Relaxed surfaces of Sc13Ge16 (Cmcm)

Miller indices refer to the conventional cell with roughly a = 4.0 Å, b = 146.1 Å, c = 3.8 Å. A slab's termination, or an adsorbate's site, needn't be the most stable one. Unless it was free, the lattice is the bulk crystal's, which may come from another functional.

A (151) slab (128 Ge and 104 Sc atoms), relaxed in r2SCAN with the first 90 atoms held:
232
Lattice="5.497 0 0 -1.7758 73.3574 0 0 0 25.3346" pbc="T T F"
Sc -0.165 12.864 10.539
Ge 2.262 71.494 10.534
Ge 2.583 13.335 10.583
Sc 3.877 28.082 10.59
Ge 1.129 28.525 10.632
Ge 1.129 33.046 11.057
Ge 3.877 33.123 11.064
Ge 2.423 47.92 11.076
Sc -0.326 48.395 11.12
Ge 0.968 63.121 11.125
Ge 1.289 4.962 11.175
Sc 4.038 5.434 11.219
Ge -0.165 20.16 11.224
Sc 3.717 63.593 11.17
Sc 2.583 20.632 11.269
Ge 3.877 35.636 11.3
Ge 1.129 35.669 11.303
Sc 2.423 50.673 11.334
Sc 1.289 7.712 11.433
Ge -0.326 51.144 11.378
Sc 0.968 65.871 11.384
Ge 3.717 66.343 11.428
Ge 4.038 8.184 11.477
Sc -0.165 22.909 11.483
Ge 2.583 23.385 11.527
Ge 1.129 38.182 11.539
Ge 3.877 38.259 11.546
Ge 3.877 42.78 11.971
Sc 1.129 43.223 12.012
Ge 2.423 57.97 12.019
Sc -0.004 0.282 12.113
Ge 1.289 15.008 12.118
Sc -0.326 58.441 12.064
Ge 0.968 73.168 12.069
Sc 4.038 15.48 12.163
Ge -0.165 30.148 12.162
Sc 2.583 30.845 12.228
Sc 3.877 45.531 12.229
Sc 2.744 2.561 12.327
Ge 1.129 45.986 12.272
Sc 2.423 60.72 12.278
Ge -0.326 61.192 12.322
Ge -0.004 3.032 12.372
Sc 1.289 17.758 12.377
Ge 4.038 18.23 12.421
Ge 3.877 52.818 12.914
Ge 2.744 9.857 13.012
Sc 1.129 53.29 12.958
Ge 2.423 68.016 12.963
Sc -0.326 68.487 13.007
Sc -0.004 10.329 13.057
Ge 1.289 25.063 13.063
Sc 4.038 25.518 13.105
Sc -0.165 40.204 13.107
Ge 2.583 40.9 13.172
Sc 3.877 55.569 13.172
Ge 1.129 56.04 13.216
Sc 2.423 70.767 13.221
Sc 2.744 12.607 13.271
Ge -0.004 13.079 13.315
Sc 1.289 27.825 13.322
Ge -0.326 71.238 13.266
Ge 4.038 28.269 13.364
Ge 4.038 32.79 13.788
Ge 1.289 32.866 13.796
Ge -0.165 47.663 13.807
Ge 4.199 4.705 13.907
Sc 2.583 48.139 13.852
Ge 3.877 62.864 13.857
Sc 1.129 63.336 13.901
Sc 1.45 5.177 13.951
Ge 2.744 19.904 13.956
Sc -0.004 20.375 14
Ge 1.289 35.379 14.032
Ge 4.038 35.412 14.035
Sc -0.165 50.417 14.066
Ge 2.583 50.888 14.11
Sc 3.877 65.615 14.115
Sc 4.199 7.456 14.165
Ge 1.45 7.927 14.209
Sc 2.744 22.653 14.214
Ge 1.129 66.086 14.16
Ge -0.004 23.129 14.259
Ge 4.038 37.925 14.271
Ge 1.289 38.002 14.278
Ge 1.289 42.523 14.703
Sc 4.038 42.966 14.744
Ge -0.165 57.713 14.751
Sc 2.583 58.185 14.796
Ge -1.62 72.911 14.801
Ge 3.672 53.222 7.39
Ge 2.211 68.412 7.433
Ge 2.535 10.257 7.484
Ge 1.12 25.445 7.545
Ge 2.342 41.524 7.66
Sc 0.844 53.846 7.66
Ge 0.917 56.642 7.715
Sc -0.616 69.037 7.704
Sc 5.205 10.882 7.757
Ge -0.218 13.682 7.801
Sc 3.796 26.054 7.791
Ge 3.85 28.81 7.829
Ge -0.543 71.837 7.751
Sc 2.454 13.011 7.921
Sc -0.413 40.748 7.877
Sc 3.588 55.971 7.855
Sc 2.129 71.166 7.871
Sc 1.016 28.213 7.951
Ge -0.374 48.091 8.273
Ge 3.662 63.283 8.326
Ge 3.983 5.125 8.376
Ge 2.537 20.317 8.424
Ge 1.041 33.325 8.44
Ge 2.214 51.441 8.408
Ge 1.077 8.48 8.51
Ge 3.573 33.182 8.486
Sc 2.318 48.66 8.486
Sc 0.855 63.849 8.533
Ge 0.754 66.635 8.458
Sc 1.176 5.692 8.583
Sc -0.267 20.885 8.632
Ge -0.358 23.668 8.567
Ge 3.73 35.88 8.744
Sc -0.546 50.892 8.655
Sc 3.49 66.084 8.705
Sc 3.813 7.928 8.755
Sc 2.376 23.116 8.803
Ge 0.963 35.868 8.75
Ge 3.768 38.427 8.887
Ge 1.026 38.474 8.878
Ge 0.928 43.053 9.03
Ge 5.273 0.046 9.098
Ge 3.823 15.247 9.149
Ge -0.544 58.207 9.057
Ge 2.427 30.395 9.156
Sc 3.669 43.449 9.314
Ge 3.682 46.287 9.313
Sc 2.519 0.5 9.409
Ge 2.531 3.321 9.405
Sc 2.2 58.662 9.365
Ge 2.212 61.48 9.357
Sc 1.07 15.702 9.458
Ge 1.082 18.519 9.458
Sc -0.335 31.047 9.488
Sc 0.932 45.823 9.529
Sc 5.274 2.834 9.632
Sc -0.543 60.995 9.584
Sc 3.824 18.032 9.682
Ge 0.98 53.046 10.232
Sc 3.705 53.557 10.228
Ge -0.155 10.093 10.332
Sc 2.571 10.592 10.323
Ge -0.477 68.242 10.279
Sc 2.247 68.749 10.272
Ge 3.902 25.299 10.383
Sc 1.127 25.772 10.378
Sc 2.415 40.486 10.39
Sc 0.956 55.801 10.441
Ge -0.295 41.188 10.498
Ge 3.725 56.308 10.534
Sc -0.504 70.999 10.483
Ge 4.19 14.741 14.801
Ge 2.713 29.86 14.837
Sc 2.922 0.049 14.851
Sc 1.462 15.247 14.894
Sc 0.004 30.562 14.944
Sc 1.292 45.276 14.956
Ge 4.013 45.749 14.952
Sc -0.152 60.457 15.012
Ge 2.573 60.955 15.003
Sc 0.171 2.3 15.063
Ge 2.895 2.806 15.055
Sc 4.21 17.491 15.107
Ge 1.438 18.003 15.102
Sc 4.091 53.016 15.652
Sc 2.642 68.214 15.702
Sc 2.961 10.054 15.751
Sc 1.486 25.225 15.806
Sc 2.754 40.001 15.846
Ge 1.336 52.53 15.877
Sc 1.349 55.346 15.877
Ge -0.113 67.728 15.93
Sc -0.1 70.548 15.925
Ge 0.207 9.568 15.978
Sc 0.218 12.386 15.969
Ge 4.233 24.762 16.022
Sc 4.246 27.599 16.021
Ge -0.009 40.653 16.179
Ge 4.093 55.801 16.186
Ge 2.643 71.003 16.237
Ge 2.962 12.841 16.277
Ge 1.491 27.996 16.305
Ge 4.147 32.621 16.447
Ge 1.392 32.574 16.457
Sc 0.042 47.933 16.531
Sc 4.425 4.964 16.63
Ge 1.456 35.181 16.584
Ge 4.186 35.169 16.591
Sc -1.395 63.12 16.58
Sc 2.965 20.156 16.68
Sc 2.686 50.163 16.703
Sc 1.563 7.199 16.802
Sc 0.101 22.389 16.849
Ge 4.343 37.866 16.849
Ge 2.776 47.38 16.768
Ge 1.342 62.568 16.824
Sc 1.242 65.356 16.752
Ge 1.665 4.414 16.877
Ge 0.205 19.607 16.926
Ge 1.378 37.723 16.895
Ge -0.119 50.731 16.911
Ge 4.253 7.766 17.009
Ge -1.565 65.923 16.959
Ge 2.792 22.958 17.062
Sc 1.402 42.835 17.384
Sc -0.036 58.037 17.414
Sc 4.327 15.077 17.48
Sc 2.831 30.3 17.457
Ge 4.065 42.239 17.505
Sc 4.12 44.994 17.543
Ge 2.636 57.366 17.534
Sc -1.486 73.24 17.463
Sc 3.035 2.012 17.63
Ge 1.502 14.406 17.619
Sc 2.711 60.166 17.578
Ge 1.186 72.568 17.584
Sc 1.574 17.203 17.675
Ge 0.076 29.525 17.674
Ge 1.299 45.604 17.79
Ge 0.207 2.636 17.902
Ge 4.244 17.826 17.944
Ge -0.117 60.791 17.851

A (171) slab (128 Ge and 104 Sc atoms), relaxed in r2SCAN with the first 87 atoms held:
232
Lattice="5.497 0 0 0.8121 73.6647 0 0 0 25.6903" pbc="T T F"
Ge 0.968 35.564 10.824
Ge 3.717 35.597 10.829
Ge 3.877 14.92 10.877
Sc 1.129 15.39 10.939
Ge 2.102 68.218 10.967
Sc 4.85 68.687 11.029
Ge 5.011 47.847 11.056
Sc 2.262 48.321 11.118
Sc 3.877 17.658 11.238
Ge 3.717 38.099 11.158
Ge 0.968 38.176 11.168
Ge 1.129 18.129 11.299
Sc 2.102 70.957 11.327
Sc 5.011 50.59 11.416
Ge 4.85 71.426 11.389
Ge 2.423 30.048 11.483
Ge 2.262 51.059 11.478
Ge 5.332 9.739 11.58
Sc 2.583 10.209 11.642
Sc 5.171 30.742 11.574
Ge 3.556 63.037 11.669
Sc 0.808 63.506 11.731
Ge 0.968 42.678 11.76
Sc 3.717 43.119 11.818
Sc 5.332 12.478 11.94
Ge 2.583 12.947 12.002
Sc 3.556 65.775 12.029
Sc 0.968 45.418 12.12
Ge 0.808 66.245 12.091
Ge 3.877 24.933 12.194
Ge 3.717 45.87 12.18
Ge 1.289 4.558 12.282
Sc 4.038 5.028 12.344
Sc 1.129 25.386 12.254
Ge 5.011 57.856 12.372
Sc 2.262 58.325 12.434
Sc 1.289 7.297 12.643
Sc 3.877 27.684 12.556
Ge 1.129 28.125 12.614
Ge 4.038 7.766 12.704
Sc 5.011 60.594 12.732
Sc 2.423 40.061 12.8
Ge 2.262 61.064 12.794
Ge 5.332 19.744 12.896
Ge 5.171 40.755 12.891
Sc 2.583 20.213 12.957
Ge 3.556 73.042 12.985
Sc 6.305 73.511 13.047
Ge 0.968 52.674 13.074
Sc 3.717 53.145 13.136
Ge 1.129 32.627 13.206
Ge 3.877 32.704 13.216
Sc 2.744 2.116 13.345
Sc 5.332 22.482 13.255
Ge 2.583 22.956 13.318
Ge 5.493 2.585 13.407
Sc 0.968 55.413 13.434
Ge 1.129 35.239 13.549
Ge 3.877 35.206 13.545
Ge 3.717 55.883 13.496
Ge 1.289 14.562 13.598
Sc 4.038 15.032 13.66
Ge 5.011 67.86 13.687
Sc 2.262 68.33 13.749
Ge 2.423 47.49 13.776
Sc 5.171 47.964 13.839
Ge 1.129 37.742 13.878
Ge 3.877 37.818 13.888
Sc 1.289 17.301 13.958
Ge 4.038 17.771 14.02
Sc 5.011 70.599 14.047
Sc 2.423 50.232 14.137
Ge 2.262 71.068 14.109
Ge 5.332 29.69 14.203
Ge 5.171 50.701 14.199
Ge 2.744 9.381 14.3
Sc 2.583 30.384 14.294
Sc 5.493 9.851 14.362
Ge 0.968 62.679 14.39
Ge 3.877 42.32 14.48
Sc 1.129 42.762 14.538
Sc 3.717 63.148 14.451
Sc 2.744 12.12 14.66
Ge 5.493 12.59 14.722
Sc 0.968 65.418 14.75
Sc 3.877 45.06 14.84
Ge 3.717 65.887 14.812
Ge 5.055 39.933 7.312
Ge 5.124 20.347 7.391
Ge 3.812 33.381 7.385
Ge 3.349 73.643 7.481
Ge 0.763 53.278 7.571
Sc 2.296 20.964 7.684
Sc 5.207 0.593 7.772
Ge 2.371 23.762 7.841
Ge 5.281 3.387 7.931
Ge 0.843 33.348 7.861
Sc 3.434 53.892 7.861
Sc 2.455 2.709 8.045
Sc 5.044 23.076 7.955
Ge 3.506 56.686 8.021
Ge 1.079 15.183 8.085
Sc 0.68 56.009 8.135
Ge 4.801 68.48 8.175
Sc 3.766 15.731 8.318
Ge 3.666 18.531 8.35
Ge 3.665 35.826 8.284
Ge 0.944 35.858 8.309
Ge 2.217 48.114 8.261
Sc 1.991 69.027 8.406
Ge 1.891 71.826 8.437
Ge 3.532 38.413 8.453
Ge 1.102 38.465 8.526
Sc 4.906 48.669 8.496
Ge 4.802 51.46 8.522
Sc 0.906 17.966 8.569
Ge 5.036 30.263 8.571
Sc 2.041 50.9 8.746
Sc 4.628 71.264 8.658
Ge 2.53 10.005 8.79
Sc 2.276 31.074 8.886
Ge 0.754 63.302 8.879
Sc 5.219 10.565 9.017
Ge 5.126 13.345 9.037
Ge 3.585 43.042 8.994
Sc 0.796 43.45 9.133
Sc 3.443 63.863 9.106
Ge 3.35 66.642 9.127
Ge 0.913 25.281 9.243
Ge 0.777 46.275 9.228
Ge 3.821 4.903 9.33
Sc 2.363 12.799 9.267
Sc 3.519 45.771 9.428
Ge 2.046 58.201 9.42
Sc 6.084 66.096 9.356
Sc 3.657 25.706 9.557
Sc 1.068 5.347 9.654
Ge 3.619 28.526 9.711
Sc 4.79 58.645 9.744
Ge 1.079 8.166 9.751
Ge 4.332 32.629 9.762
Ge 4.801 61.463 9.84
Sc 0.877 28.057 9.879
Sc 3.822 7.672 9.959
Ge 2.233 41.193 10.038
Sc 2.047 60.97 10.048
Ge 2.436 20.069 10.224
Sc 5.161 20.581 10.237
Sc 4.974 40.436 10.156
Sc 2.572 0.212 10.328
Ge 6.157 73.365 10.313
Ge 3.569 52.998 10.403
Sc 0.796 53.511 10.419
Sc 2.41 22.815 10.534
Ge 1.239 33.061 10.546
Sc 5.321 2.448 10.623
Ge 5.181 23.322 10.645
Ge 2.594 2.952 10.735
Sc 3.545 55.745 10.713
Ge 0.818 56.25 10.825
Ge 1.106 45.515 14.845
Ge 1.266 24.563 14.862
Ge 4.188 4.191 14.954
Sc 4.046 25.036 14.965
Ge 2.412 57.489 15.043
Sc 1.461 4.695 15.066
Sc 5.182 57.992 15.156
Sc 1.294 27.293 15.266
Ge 4 27.8 15.293
Sc 4.21 6.931 15.361
Ge 1.437 7.442 15.376
Sc 5.344 39.723 15.485
Sc 2.435 60.229 15.45
Ge 5.158 60.74 15.465
Sc 5.539 19.829 15.641
Ge 2.563 40.473 15.578
Sc 3.772 73.136 15.73
Ge 2.786 19.335 15.849
Ge 4.072 32.255 15.789
Sc 1.182 52.768 15.82
Sc 2.786 22.148 15.939
Ge 1.21 32.352 15.887
Ge 1.018 72.642 15.939
Sc 0.217 1.796 16.035
Ge 3.925 52.273 16.03
Ge 1.222 34.899 16.081
Ge 3.929 34.921 16.093
Sc 3.938 55.093 16.124
Sc 1.509 14.708 16.333
Ge 5.527 22.587 16.259
Ge 2.961 2.24 16.359
Ge 1.185 55.538 16.448
Sc 5.231 68.009 16.422
Ge 3.972 37.421 16.548
Sc 2.628 47.641 16.511
Ge 4.242 14.164 16.563
Sc 4.147 16.94 16.582
Ge 1.084 37.435 16.645
Ge 5.363 47.084 16.737
Ge 2.468 67.464 16.652
Sc 2.375 70.243 16.672
Ge 1.339 17.499 16.811
Sc 5.277 49.87 16.759
Sc 5.522 29.897 16.893
Ge 5.064 70.803 16.9
Sc 2.966 9.543 17.031
Ge 2.472 50.432 16.99
Ge 2.765 29.273 17.108
Sc 4.014 42.538 17.143
Sc 1.19 62.841 17.12
Ge 0.206 8.981 17.252
Sc 5.602 11.779 17.283
Ge 3.928 62.279 17.342
Ge 1.222 41.781 17.442
Sc 1.199 44.657 17.405
Sc 3.827 65.078 17.372
Ge 2.793 12.326 17.515
Sc 4.327 4.433 17.643
Sc 1.371 24.75 17.562
Ge 1.018 65.625 17.604
Ge 4.052 24.099 17.66
Ge 3.888 45.249 17.691
Sc 2.55 57.731 17.732
Ge 1.501 3.756 17.758
Sc 4.157 26.885 17.835
Ge 5.222 57.053 17.848
Sc 1.575 6.549 17.917
Sc 2.506 39.311 17.89
Sc 5.296 59.847 18.006
Ge 1.315 27.472 18.109
Ge 4.245 7.164 18.209
Ge 2.469 60.462 18.298

A (131) slab (128 Ge and 104 Sc atoms), relaxed in r2SCAN with the first 96 atoms held:
232
Lattice="5.497 0 0 1.1333 73.1519 0 0 0 25.5218" pbc="T T F"
Ge 2.423 48.286 10.707
Sc 5.171 48.763 10.734
Ge 5.332 0.402 10.757
Sc 2.583 0.874 10.784
Ge 3.877 25.673 10.807
Sc 1.129 26.13 10.833
Sc 5.332 3.16 10.913
Ge 2.583 3.632 10.939
Sc 2.423 51.047 10.863
Ge 5.171 51.52 10.89
Sc 3.877 28.444 10.963
Ge 1.129 28.888 10.988
Ge 1.129 33.422 11.244
Ge 3.877 33.499 11.248
Ge 5.332 10.476 11.325
Ge 2.423 58.364 11.275
Sc 5.171 58.837 11.302
Sc 2.583 10.95 11.352
Ge 3.877 36.019 11.39
Ge 1.129 36.052 11.392
Sc 2.423 61.122 11.431
Sc 5.332 13.234 11.48
Ge 2.583 13.707 11.507
Ge 1.129 38.572 11.534
Ge 3.877 38.649 11.538
Ge 5.171 61.595 11.457
Ge 3.877 43.183 11.794
Sc 1.129 43.627 11.819
Ge 2.423 68.439 11.843
Ge 5.332 20.552 11.893
Sc 2.583 21.024 11.919
Sc 3.877 45.942 11.949
Sc 5.171 68.911 11.87
Sc 5.332 23.308 12.048
Ge 1.129 46.398 11.975
Sc 2.423 71.197 11.998
Ge 5.171 71.669 12.025
Ge 2.583 23.785 12.075
Ge 1.289 5.362 12.411
Sc 4.038 5.835 12.437
Ge 3.877 53.249 12.361
Sc 1.129 53.723 12.388
Ge 5.332 30.567 12.457
Sc 2.583 31.266 12.496
Sc 3.877 56.008 12.517
Ge 1.129 56.48 12.543
Sc 1.289 8.12 12.566
Ge 4.038 8.593 12.593
Ge 3.877 63.324 12.929
Ge 1.289 15.436 12.979
Sc 4.038 15.909 13.005
Sc 5.332 40.651 13.025
Sc 1.129 63.797 12.956
Sc 1.289 18.194 13.134
Ge 2.583 41.35 13.065
Sc 3.877 66.082 13.084
Ge 1.129 66.555 13.111
Ge 4.038 18.668 13.161
Ge 5.332 48.131 13.447
Ge 2.744 0.247 13.497
Sc 5.493 0.72 13.523
Ge 1.289 25.519 13.547
Sc 2.583 48.609 13.474
Sc 4.038 25.975 13.572
Sc 5.332 50.893 13.602
Ge 2.583 51.365 13.629
Sc 2.744 3.005 13.652
Ge 5.493 3.478 13.679
Sc 1.289 28.289 13.703
Ge 4.038 28.734 13.728
Ge 1.289 33.345 13.988
Ge 4.038 33.268 13.983
Ge 5.332 58.21 14.015
Sc 2.583 58.683 14.041
Ge 2.744 10.322 14.064
Sc 5.493 10.795 14.091
Ge 1.289 35.865 14.13
Ge 4.038 35.898 14.132
Sc 2.744 13.08 14.22
Ge 5.493 13.553 14.246
Sc 5.332 60.967 14.17
Ge 2.583 61.441 14.197
Ge 4.038 38.418 14.274
Ge 1.289 38.495 14.278
Ge 1.289 43.028 14.533
Ge 2.744 20.397 14.632
Sc 4.038 43.473 14.558
Ge 5.332 68.284 14.583
Sc 2.583 68.757 14.609
Sc 5.493 20.87 14.659
Sc 1.289 45.787 14.689
Ge 4.038 46.243 14.715
Sc 5.332 71.043 14.738
Sc 2.744 23.154 14.787
Ge 5.493 23.631 14.814
Ge 2.583 71.515 14.765
Ge 1.083 15.631 7.445
Ge 3.669 63.521 7.395
Ge 2.351 41.774 7.533
Ge 3.832 19.063 7.641
Sc 6.338 64.155 7.64
Ge 6.415 66.954 7.592
Sc 3.753 16.265 7.69
Sc 1.007 18.396 7.806
Sc 5.096 41.003 7.782
Sc 3.589 66.286 7.756
Ge 2.529 0.451 7.947
Ge 5.121 48.345 7.893
Ge 1.107 25.706 8.005
Ge 5.276 3.891 8.14
Sc 2.298 48.996 8.124
Ge 2.369 51.784 8.09
Sc 5.201 1.099 8.171
Sc 3.788 26.336 8.204
Ge 3.842 29.084 8.17
Sc 5.042 51.116 8.239
Sc 2.451 3.223 8.291
Sc 1.009 28.491 8.32
Ge 2.529 10.537 8.521
Ge 5.121 13.891 8.53
Ge 5.116 58.426 8.472
Ge 2.21 61.781 8.481
Ge 1.041 33.605 8.621
Sc 5.219 11.11 8.708
Ge 3.574 33.473 8.666
Sc 2.309 58.999 8.659
Sc 4.947 61.239 8.747
Sc 2.36 13.35 8.796
Ge 0.967 36.158 8.832
Ge 3.732 36.171 8.83
Ge 0.932 43.352 8.842
Ge 2.373 20.678 8.918
Ge 3.775 38.722 8.875
Ge 1.033 38.768 8.861
Ge 4.955 68.57 8.873
Ge 3.677 46.604 9.009
Ge 5.131 23.967 9.112
Sc 3.674 43.758 9.113
Ge 2.207 71.861 9.051
Sc 5.119 21.142 9.214
Sc 0.928 46.134 9.238
Sc 2.202 69.034 9.164
Sc 2.377 23.472 9.343
Sc 4.952 71.37 9.293
Ge 3.821 5.496 9.434
Ge 0.913 53.384 9.39
Ge 2.424 30.707 9.451
Ge 1.078 8.774 9.62
Ge 3.666 56.662 9.569
Sc 1.067 5.96 9.728
Sc 3.657 53.851 9.68
Sc 5.158 31.371 9.754
Sc 0.91 56.186 9.814
Sc 3.82 8.297 9.863
Ge 6.476 63.452 10.241
Sc 3.703 63.963 10.218
Ge 3.889 15.563 10.29
Sc 1.117 16.074 10.268
Sc 2.417 40.836 10.302
Sc 6.454 66.215 10.346
Sc 3.868 18.325 10.396
Ge 5.206 41.54 10.383
Ge 3.726 66.722 10.42
Ge 1.14 18.832 10.47
Ge 4.19 5.195 15.102
Ge 2.71 30.377 15.139
Ge 1.279 53.085 15.051
Sc 4.047 53.592 15.126
Sc 1.462 5.702 15.176
Sc 5.499 31.081 15.22
Ge 4.026 56.354 15.231
Sc 4.212 7.954 15.304
Ge 1.439 8.465 15.281
Sc 1.301 55.843 15.254
Sc 1.508 15.731 15.708
Sc 4.095 63.62 15.659
Sc 4.259 18.066 15.842
Sc 2.757 40.546 15.768
Sc 1.351 65.957 15.793
Ge 1.34 63.143 15.902
Ge 4.25 15.255 15.953
Ge 1.506 18.533 16.132
Ge 5.491 41.21 16.07
Ge 4.095 66.421 16.087
Sc 2.963 0.547 16.229
Sc 5.539 48.445 16.179
Sc 1.49 25.783 16.284
Sc 2.797 50.775 16.308
Sc 0.216 2.883 16.358
Sc 4.241 28.159 16.409
Ge 2.784 47.95 16.41
Ge 0.211 0.055 16.471
Ge 4.239 25.313 16.513
Ge 2.961 3.347 16.649
Ge 4.141 33.195 16.647
Ge 5.542 51.239 16.603
Ge 1.487 28.565 16.679
Ge 1.386 33.149 16.661
Ge 4.184 35.746 16.692
Ge 1.451 35.759 16.69
Sc 5.555 58.567 16.726
Sc 2.968 10.678 16.775
Sc 2.696 60.807 16.814
Sc 5.606 12.918 16.863
Ge 1.378 38.312 16.901
Ge 4.341 38.444 16.856
Ge 0.208 10.136 17.041
Ge 2.794 58.026 16.991
Ge 5.387 61.38 17.001
Ge 2.799 13.491 17.05
Sc 1.409 43.426 17.202
Sc 5.465 68.694 17.231
Sc 2.874 20.801 17.282
Sc 4.127 45.581 17.318
Ge 5.546 20.133 17.432
Sc 5.618 22.921 17.398
Ge 4.073 42.833 17.351
Ge 2.64 68.026 17.382
Sc 2.714 70.818 17.351
Ge 1.311 46.21 17.517
Ge 2.794 23.572 17.629
Ge 5.386 71.466 17.575
Sc 2.82 30.914 17.74
Sc 1.412 53.521 17.715
Sc 4.326 5.63 17.765
Sc 4.163 55.652 17.832
Ge 1.501 4.963 17.93
Sc 1.577 7.762 17.881
Ge 4.083 52.854 17.881
Ge 5.564 30.142 17.989
Ge 4.246 8.396 18.127
Ge 1.335 56.286 18.077
